Relaxed structures: amorphous Ge36Ti22Nb6Te36 oxide

A learned potential made each cell by melting and quenching, and DFT then relaxed it at 0 K.

A cell of the glass, with its volume free (Ge12Nb2O67Te12Ti7), relaxed in r2SCAN+rVV10:
100
Lattice="11.1993 0 0 0 11.1993 0 0 0 11.1993" pbc="T T T"
Ge 4.295 2.382 0.014
O 10.617 1.297 0.064
Te 10.335 9.277 0.078
Ge 1.274 1.503 0.271
O 6.088 8.923 0.372
O 2.1 5.182 0.794
O 5.706 2.94 0.879
O 2.908 1.962 1.014
Te 3.444 6.479 1.199
O 5.03 11.125 1.243
O 10.854 7.814 1.302
O 1.142 0.24 1.587
O 7.787 6.562 1.576
O 8.623 9.353 1.62
O 8.166 3.762 1.779
Ti 6.842 8.286 1.783
Ti 6.772 2.659 2.306
O 2.286 7.617 2.282
O 7.206 0.841 2.476
O 5.272 7.434 2.452
O 3.939 5.325 2.633
O 9.81 0.538 2.814
O 10.662 3.291 2.852
Te 8.233 5.335 2.938
Ti 5.299 0.047 2.984
Te 0.514 7.667 3.003
Ge 1.952 0.43 3.122
O 0.157 5.851 3.08
O 6.528 9.712 3.067
Te 1.213 3.955 3.169
Nb 8.391 10.441 3.199
O 5.134 2.016 3.312
O 6.416 4.639 3.259
O 3.531 10.917 3.345
Ge 5.393 6.102 3.615
Ge 9.747 2.019 3.744
O 1.841 2.11 3.685
O 8.133 2.621 4.181
O 7.136 6.814 4.189
O 0.968 10.643 4.241
O 8.838 8.822 4.259
Te 4.187 2.818 4.868
O 8.494 0.129 4.961
O 5.94 0.192 5.018
O 1.964 8.07 5.025
O 1.108 4.266 5.053
O 4.499 6.079 5.111
O 4.576 9.02 5.185
O 10.516 1.964 5.324
O 3.596 1.203 5.533
Ge 8.142 7.743 5.511
Ti 7.319 1.378 5.562
Ge 1.513 9.688 5.601
O 5.942 2.86 5.672
Ti 3.678 7.622 5.681
O 9.405 6.503 5.827
Ge 0.249 3.18 6.172
Nb 4.643 10.774 6.337
O 0.115 9.337 6.598
O 2.749 10.311 6.674
O 7.666 4.396 6.815
O 6.949 7.332 6.802
O 3.934 3.506 6.903
O 8.636 9.161 6.935
O 1.315 2.121 7.046
Ge 9.108 5.305 7.087
Te 9.925 10.549 7.146
O 10.428 4.147 7.196
O 7.726 1.163 7.302
Ti 5.961 3.965 7.379
O 5.74 9.53 7.366
O 3.369 7.543 7.466
O 5.132 0.755 7.649
O 5.232 5.421 8.052
Te 2.83 2.643 8.19
O 1.908 4.268 8.416
Te 6.93 8.507 8.382
O 9.02 6.069 8.678
Ge 4.199 6.641 8.709
O 6.164 2.959 8.81
Ti 6.644 1.167 8.907
O 10.35 10.443 8.95
O 5.466 7.679 9.344
Te 2.07 9.948 9.481
O 6.553 10.554 9.628
Te 9.956 2.112 9.689
O 8.219 1.429 9.94
O 0.375 5.746 9.935
O 3.034 6.227 9.924
O 1.802 0.541 9.998
O 3.641 3.611 10.113
O 4.924 1.056 10.205
Ge 1.915 4.702 10.21
O 9.616 7.967 10.215
O 9.4 3.82 10.262
Te 9.782 5.774 10.406
O 3.695 9.658 10.401
O 1.003 3.114 10.641
O 1.094 9.032 10.789
Ge 5.257 10.451 10.837

A cell of the glass, with its volume free (Ge12Nb2O67Te12Ti7), relaxed in r2SCAN+rVV10:
100
Lattice="11.0928 0 0 0 11.0928 0 0 0 11.0928" pbc="T T T"
Ti 8.688 4.982 0.036
O 0.844 1.445 0.3
Ge 4.472 2.539 0.279
O 4.258 6.986 0.369
O 3.606 1.029 0.559
O 3.484 3.968 0.625
O 6.892 5.438 0.563
O 1.672 5.886 0.953
Te 2.611 7.568 1.027
O 8.1 8.807 0.985
O 4.499 9.51 1.297
O 9.819 1.927 1.416
O 5.604 2.793 1.698
O 9.086 4.653 1.827
O 0.936 3.489 1.896
Te 5.897 5.657 2.138
Te 0.384 1.499 2.213
Te 2.548 4.252 2.303
O 6.286 7.469 2.262
O 10.572 10.71 2.325
O 2.118 10.1 2.467
Te 0.25 9.073 2.781
O 2.984 6.946 2.932
Ti 7.79 8.531 2.851
O 3.17 2.503 3.033
Te 8.335 3.364 2.969
Nb 3.847 10.254 3.106
O 5.247 0.492 3.197
Ge 4.897 2.181 3.201
O 9.583 8.366 3.199
O 7.113 4.907 3.425
O 10.122 3.116 3.656
O 7.501 10.135 3.677
O 4.37 8.804 4.055
O 7.481 7.559 4.49
O 0.744 9.161 4.619
O 3.079 0.093 4.684
O 5.382 2.969 4.66
O 10.048 6.218 4.662
O 9.474 0.583 4.788
Te 3.118 7.262 4.839
O 0.944 2.14 5.001
O 1.859 5.585 4.971
O 8.225 3.195 5.11
O 4.577 6.104 5.193
Ge 8.391 10.363 5.164
Ti 10.199 2.179 5.271
Ge 8.898 7.331 5.409
Ge 2.038 0.978 5.733
Ge 0.299 5.822 5.715
O 9.442 9.047 5.83
Ge 6.622 3.278 5.882
O 10.854 4.172 6.297
O 0.746 0.017 6.466
Te 5.439 0.183 6.504
Ti 0.402 9.171 6.539
O 7.239 10.515 6.508
O 6.467 4.857 6.566
O 0.416 7.329 6.636
O 4.593 9.467 6.76
O 3.156 1.713 6.892
O 6.469 1.961 7.028
Ge 4.971 5.777 7.019
O 8.708 6.6 6.994
O 9.737 1.888 7.053
O 3.524 6.885 7.433
O 4.248 4.229 7.736
Te 9.81 3.966 7.932
O 1.988 9.108 7.856
O 5.964 6.915 8.04
Ge 3.695 8.566 7.961
Te 2.593 3.376 8.059
O 10.612 9.79 8.115
Ti 10.688 0.656 8.216
O 5.329 0.182 8.414
Ge 7.675 6.772 8.402
O 10.838 5.503 8.48
O 11.055 2.781 8.863
O 1.226 0.43 9.014
O 8.113 5.375 9.332
O 8.065 8.235 9.342
Te 6.709 0.97 9.496
O 2.13 4.784 9.51
O 3.074 2.281 9.575
O 4.2 8.98 9.601
Ti 0.908 9.367 9.582
O 9.637 0.813 9.678
O 1.345 7.54 10.042
O 5.704 2.451 10.111
Nb 0.687 5.681 10.164
Ge 2.253 0.795 10.475
O 8.478 3.117 10.567
Ti 10.086 2.355 10.66
O 10.527 9.29 10.692
O 2.091 10.107 10.739
O 10.64 4.291 10.846
Ge 9.125 8.262 10.78
O 6.254 10.765 10.785
O 9.798 6.636 11.023
Te 5.521 8.816 10.986

A cell of the glass, with its volume free (Ge12Nb2O69Te12Ti8), relaxed in r2SCAN+rVV10:
103
Lattice="11.404 0 0 0 11.404 0 0 0 11.404" pbc="T T T"
Te 4.981 0.258 0.097
Te 3.764 5.266 0.123
O 3.184 10.974 0.24
Ge 8.547 5.474 0.267
O 5.766 6.983 0.326
O 1.107 9.999 0.303
O 4.655 2.011 0.6
O 10.131 4.841 0.63
O 2.962 7.993 0.571
Ti 10.534 9.714 0.673
Ge 1.366 0.298 0.902
O 5.049 4.547 1.304
O 11.054 0.067 1.467
O 8.965 10.279 1.451
Te 1.386 7.08 1.561
O 2.668 5.595 1.673
O 8.06 6.39 1.706
O 7.049 2.208 1.857
O 5.193 11.102 1.915
Ge 5.479 2.959 1.969
Te 6.3 7.031 2.101
O 6.763 8.839 2.207
O 0.444 3.282 2.299
Ge 10.621 4.54 2.332
O 1.99 1.014 2.379
O 11.12 8.834 2.358
O 9.322 1.629 2.657
O 11.373 6.043 2.848
Te 9.605 11.237 3.03
O 4.438 2.293 3.164
Ge 8.042 2.807 3.239
O 1.936 7.711 3.23
O 6.528 4.156 3.336
O 9.191 4.182 3.279
Ti 6.04 10.275 3.264
Ge 0.997 2.049 3.421
O 7.68 11.048 3.667
Nb 0.182 8.298 4.142
O 5.104 9.12 4.33
O 11.31 1.232 4.483
O 2.277 2.757 4.513
O 5.557 0.399 4.716
O 9.793 8.331 4.705
O 2.852 0.249 4.856
Nb 4.132 1.643 4.911
O 7.634 2.216 4.858
Te 2.305 4.695 4.863
Ti 5.895 4.874 4.917
O 0.442 4.27 5.012
O 5.271 6.58 5.064
O 0.863 9.728 5.109
O 4.407 3.871 5.191
O 0.51 6.835 5.458
Ti 7.322 0.274 5.617
O 9.203 0.114 5.749
O 7.477 7.512 5.739
Ge 5.834 8.251 5.686
Te 10.536 5.55 5.877
Ge 1.841 10.876 6.049
O 6.933 9.959 6.084
O 7.097 4.531 6.226
Ti 10.562 1.186 6.313
O 9.8 2.86 6.366
Te 8.85 8.567 6.524
O 2.519 4.837 6.728
O 4.261 1.816 6.772
Ti 8.01 3.021 6.755
O 0.839 0.571 6.903
O 6.984 1.462 7.136
O 9.765 6.996 7.088
O 2.765 9.909 7.161
O 5.02 8.313 7.284
O 11.322 5.046 7.505
Te 4.739 5.266 7.874
Ge 4.245 9.719 8.051
O 10.032 0.798 8.179
O 5.279 11.11 8.206
Ti 5.223 1.555 8.33
Ti 1.497 4.906 8.399
O 7.895 8.398 8.373
O 8.211 3.508 8.528
O 5.049 3.608 8.616
O 1.596 3.19 8.858
O 3.238 5.666 8.958
O 6.047 6.092 9.105
Te 8.907 0.105 9.446
Te 11.302 7.71 9.476
O 1.5 8.706 9.488
O 3.754 1.342 9.607
O 6.446 1.735 9.826
O 0.79 6.077 9.793
Te 6.899 7.652 9.782
O 4.027 9.285 9.751
Ge 7.777 2.847 10.073
Ge 2.424 2.352 10.155
O 8.443 6.62 10.313
O 10.132 10.384 10.299
O 9.024 1.649 10.586
Ge 2.586 9.286 10.838
O 1.212 1.395 10.948
O 10.726 7.968 11.242
O 2.75 3.696 11.269
O 7.511 4.117 11.252

A cell of the glass, with its volume free (Ge12Nb2O67Te12Ti7), relaxed in r2SCAN+rVV10:
100
Lattice="11.1361 0 0 0 11.1361 0 0 0 11.1361" pbc="T T T"
O 1.751 2.011 0.129
Ge 1.393 11.08 0.15
Ge 3.956 7.242 0.414
O 7.667 6.6 0.821
O 8.721 8.935 0.768
O 6.038 4.216 0.86
O 2.999 10.96 0.926
Ti 6.997 8.323 1.038
O 6.519 10.357 1.126
O 2.451 6.865 1.239
O 8.072 1.349 1.269
O 0.023 11.035 1.269
O 4.381 1.922 1.438
O 10.613 2.486 1.379
Te 1.15 3.336 1.385
Ge 7.233 5.215 1.712
O 5.139 7.625 1.691
O 8.759 4.342 1.797
O 0.024 8.535 1.789
Ge 8.966 2.65 2.016
Ge 5.135 3.351 2.086
Ti 1.141 7.157 2.419
Ge 7.507 11.133 2.363
Te 3.27 0.665 2.605
O 1.893 1.964 2.688
O 0.06 5.74 2.694
O 6.591 3.03 3.047
O 3.932 4.266 2.969
O 7.126 8.486 3.032
O 8.934 10.366 3.048
Nb 11.08 10.454 3.175
O 6.537 5.722 3.259
O 1.791 10.421 3.257
O 6.345 0.517 3.628
O 8.931 1.97 3.656
Ti 5.713 7.467 3.717
O 8.946 6.704 4.043
O 1.815 7.55 4.003
O 0.076 3.637 4.054
Ge 10.273 5.403 4.191
O 10.541 8.987 4.252
O 11.039 0.797 4.42
Ti 8.677 8.58 4.353
O 4.429 8.702 4.474
O 4.197 6.272 4.583
O 4.598 2.379 4.721
O 8.893 4.321 4.714
Ge 4.267 4.42 4.729
Te 6.474 2.109 4.784
Te 10.181 2.425 5.029
Ti 7.443 5.576 5.193
O 6.737 7.282 5.237
Ge 3.1 7.613 5.202
O 7.583 9.91 5.278
O 5.927 4.428 5.46
O 11.05 5.981 5.648
O 2.838 4.132 5.76
Te 4.038 10.406 5.854
O 2.616 9.203 6.106
O 9.142 8.258 6.239
O 6.05 0.847 6.574
Te 10.905 7.738 6.609
O 2.588 6.828 6.739
O 8.03 5.477 6.932
Nb 7.191 10.481 6.933
O 5.263 9.54 7.002
Ge 2.459 5.136 7.173
O 8.952 0.314 7.309
O 3.307 0.295 7.43
Te 3.878 2.103 7.754
O 0.95 4.818 7.955
O 10.236 6.787 8.131
O 3.855 4.646 8.196
O 2.116 2.514 8.334
O 5.24 7.124 8.258
O 0.21 9.176 8.302
O 7.308 9.345 8.394
Te 8.107 6.044 8.719
O 10.272 2.175 8.923
Te 1.957 8.758 8.953
Te 9.392 0.505 9.123
Ge 5.002 5.619 9.124
Ti 5.539 8.78 9.064
O 6.598 4.855 9.164
O 7.549 1.116 9.38
O 9.387 4.846 9.373
Ti 0.057 5.63 9.393
O 1.54 6.968 9.374
O 4.708 2.066 9.47
Ge 0.88 2.337 9.6
O 5.238 10.645 9.609
O 0.871 0.486 9.676
O 3.873 8.425 10.254
O 0.624 3.97 10.429
Te 5.944 0.91 10.541
O 6.405 8.196 10.465
O 4.293 5.726 10.719
O 1.471 9.325 10.759
O 10.601 6.661 11.025
Te 10.385 8.515 11.135

A cell of the glass, with its volume free (Ge12Nb2O67Te12Ti7), relaxed in r2SCAN+rVV10:
100
Lattice="11.2386 0 0 0 11.2386 0 0 0 11.2386" pbc="T T T"
O 6.465 9.143 0.007
Te 7.557 1.34 0.102
Te 8.351 9.07 0.13
O 0.74 2.724 0.171
O 1.405 6.664 0.169
Ti 2.043 1.316 0.311
Te 2.787 5.12 0.371
O 4.024 1.032 0.538
O 6.837 3.255 0.473
O 8.542 10.902 0.539
O 9.108 2.122 0.848
O 10.132 4.85 0.808
O 1.067 0.01 0.887
Ti 10.99 6.581 1.162
O 11.064 8.498 1.313
O 2.422 9.089 1.416
O 6.493 1.028 1.692
O 4.783 7.85 1.726
Te 4.855 2.219 1.761
O 2.512 2.31 2.025
Te 7.489 5.621 2.079
O 0.747 5.372 2.248
O 3.268 5.506 2.248
Te 4.016 9.72 2.353
Te 0.767 9.809 2.363
O 5.693 5.328 2.549
O 9.747 6.686 2.834
O 7.299 7.358 2.846
O 8.584 9.842 3.137
O 2.567 10.854 3.262
Ti 4.536 6.651 3.406
O 4.475 1.461 3.47
O 8.213 4.602 3.489
Ge 1.829 5.257 3.6
O 1.389 8.34 3.592
O 9.032 1.382 3.708
Nb 2.334 1.792 3.833
O 4.164 8.636 3.916
Ti 8.555 8.162 3.992
Ge 9.826 5.325 4.054
O 2.088 3.617 4.227
O 10.558 3.746 4.241
Te 7.875 11.216 4.25
O 0.546 1.273 4.307
O 2.986 6.241 4.509
O 0.3 5.985 4.679
Ge 10.284 2.11 4.756
Ge 0.419 7.761 4.907
O 10.16 8.603 4.882
O 5.484 6.389 5.014
O 7.197 8.76 5.116
O 4.834 3.593 5.221
O 8.891 6.394 5.259
O 3.165 1.422 5.586
O 5.015 10.832 5.787
O 8.878 10.893 5.761
Te 4.997 1.781 5.975
Te 3.391 9.931 5.956
Ge 5.49 4.984 6.053
O 9.713 2.149 6.392
O 1.263 8.007 6.445
O 7.164 4.602 6.512
Ge 6.259 8.645 6.6
O 4.496 8.509 6.728
Ge 8.1 6.053 6.796
O 1.206 5.283 7.087
Te 2.525 6.651 7.104
O 6.881 7.181 7.375
O 4.441 5.082 7.499
O 6.941 9.938 7.602
O 4.386 2.196 7.746
O 0.688 2.562 7.681
Te 8.867 9.965 7.684
O 3.006 10.533 7.723
Ge 10.404 1.538 7.929
O 9.444 6.192 7.896
O 0.148 11.236 7.889
O 8.873 0.46 8.317
Ge 1.032 4.084 8.375
Ti 4.357 3.714 8.792
O 2.157 7.162 8.847
Ge 1.639 10.925 8.778
O 6.209 3.775 8.92
O 2.536 4.135 9.247
O 9.946 2.348 9.437
O 8.713 9.191 9.54
O 11.105 4.726 9.577
Ge 9.639 5.799 9.592
O 2.161 1.031 9.744
O 1.398 9.535 9.819
O 8.453 4.622 10.086
Ti 2.369 8.133 10.439
O 4.065 8.834 10.372
Ti 6.531 4.562 10.469
O 4.557 4.163 10.726
O 9.97 7.035 10.746
O 6.387 6.45 10.831
O 3.736 6.575 10.905
Nb 10.276 3.268 11.073
Ge 5.243 7.754 11.203

A cell of the glass, with its volume free (Ge12Nb2O69Te12Ti8), relaxed in r2SCAN+rVV10:
103
Lattice="11.4007 0 0 0 11.4007 0 0 0 11.4007" pbc="T T T"
Te 7.614 6.332 0.003
O 5.845 10.262 0.026
O 7.404 3.95 0.132
Ti 2.088 5.088 0.207
O 3.336 6.746 0.256
Te 10.507 9.165 0.263
O 10.856 11.056 0.532
O 9.873 7.033 0.626
Ti 3.687 2.379 0.658
O 8.608 9.569 1.02
O 5.481 2.123 1.089
O 1.132 3.978 1.208
O 3.725 4.37 1.168
O 0.991 6.473 1.169
Te 9.429 0.973 1.516
O 10.901 2.129 1.616
Ge 6.812 3.12 1.61
O 2.385 1.826 1.759
Te 10.516 5.663 1.826
Ti 4.601 5.807 2
O 11.11 8.968 2.097
O 8.257 2.395 2.285
O 6.113 6.957 2.333
Ge 0.966 2.679 2.509
O 6.031 4.396 2.544
O 8.657 5.519 2.574
O 3.122 6.841 2.692
Ti 1.39 7.518 2.735
O 2.141 9.225 2.707
Te 0.807 10.555 2.765
O 9.92 0.172 3.147
O 11.143 6.621 3.333
Ge 7.456 6.505 3.388
O 0.297 3.914 3.692
O 3.75 2.88 3.856
O 4.452 5.5 3.939
O 1.265 1.576 4.027
O 8.166 7.987 3.976
O 3.506 11.277 3.989
O 6.471 2.436 4.196
Ti 5.236 3.788 4.368
O 0.192 10.153 4.49
O 6.296 10.983 4.542
Ge 2.961 1.474 4.559
O 1.783 7.533 4.699
O 4.604 8.651 4.665
Nb 3.575 7.066 4.761
O 6.961 5.574 4.857
Ge 4.693 10.371 4.95
Ge 6.938 1.099 5.184
Ti 10.072 11.331 5.154
Te 9.659 8.088 5.256
O 8.653 1.095 5.445
O 9.639 5.326 5.411
Nb 11.224 4.396 5.466
O 9.093 9.85 5.62
O 3.379 1.594 6.238
O 5.092 3.982 6.16
O 1.143 5.422 6.236
O 3.738 6.345 6.419
O 11.039 2.911 6.548
O 11.076 0.328 6.576
Te 7.815 5.615 6.593
O 8.424 7.416 6.612
O 4.355 10.558 6.668
O 6.234 1.394 6.776
O 10.875 8.329 7.064
Te 1.218 8.845 7.228
Ge 4.641 0.811 7.343
O 6.17 6.294 7.365
Ti 4.803 5.095 7.561
Ge 11.243 1.623 7.833
O 2.583 4.152 7.907
O 10.932 5.423 8.118
Ge 1.396 5.563 8.098
O 1.789 7.319 8.223
O 1.547 1.248 8.298
Te 8.108 0.474 8.602
O 4.072 1.779 8.714
O 9.004 3.576 8.68
O 5.933 4.014 8.729
O 0.788 9.866 8.799
O 5.712 11.275 8.791
O 9.95 0.966 8.905
Ge 2.526 2.648 8.878
O 3.929 5.892 9.139
O 0.204 2.986 9.162
Ti 7.372 3.645 9.648
Te 10.458 4.404 9.638
O 8.082 5.608 9.745
O 3.419 9.984 9.731
O 7.465 1.739 9.828
O 8.377 10.515 9.901
O 1.225 5.342 9.971
Ge 4.791 11.085 10.25
Te 4.486 7.216 10.273
Te 1.714 10.718 10.269
O 7.233 8.015 10.473
O 2.771 3.187 10.562
Ge 7.444 9.644 11.118
O 3.726 0.68 11.198
O 5.664 6.012 11.232
O 1.306 9.275 11.373
